Relaxed crystal structures

Ba6Si2O9S (Fm-3m), relaxed in r2SCAN:
{"group": "Fm-3m", "cell": {"a": 11.347}, "sites": [["Ba", "24e", 0.2301, 0, 0], ["Si", "8c", 0.25, 0.25, 0.25], ["O", "32f", 0.1655, 0.1655, 0.1655], ["O", "4a", 0, 0, 0], ["S", "4b", 0.5, 0.5, 0.5]]}

Ba4HfO6 (R-3c), relaxed in PBEsol:
{"group": "R-3c", "cell": {"a": 10.288, "c": 12.79}, "sites": [["Ba", "6a", 0, 0, 0.25], ["Ba", "18e", 0.3612, 0, 0.25], ["Hf", "6b", 0, 0, 0], ["O", "36f", 0.1773, 0.0229, 0.0964]]}

Ba2PbO3 (P213), relaxed in r2SCAN:
{"group": "P2_13", "cell": {"a": 8.266}, "sites": [["Ba", "4a", 0.9623, 0.9623, 0.9623], ["Ba", "4a", 0.467, 0.467, 0.467], ["Pb", "4a", 0.2143, 0.2143, 0.2143], ["O", "12b", 0.4744, 0.2383, 0.1932]]}

NaBa3BiO6 (R-3c), relaxed in PBEsol:
{"group": "R-3c", "cell": {"a": 10.338, "c": 12.087}, "sites": [["Na", "6a", 0, 0, 0.25], ["Ba", "18e", 0.3504, 0, 0.25], ["Bi", "6b", 0, 0, 0], ["O", "36f", 0.1775, 0.0218, 0.1031]]}
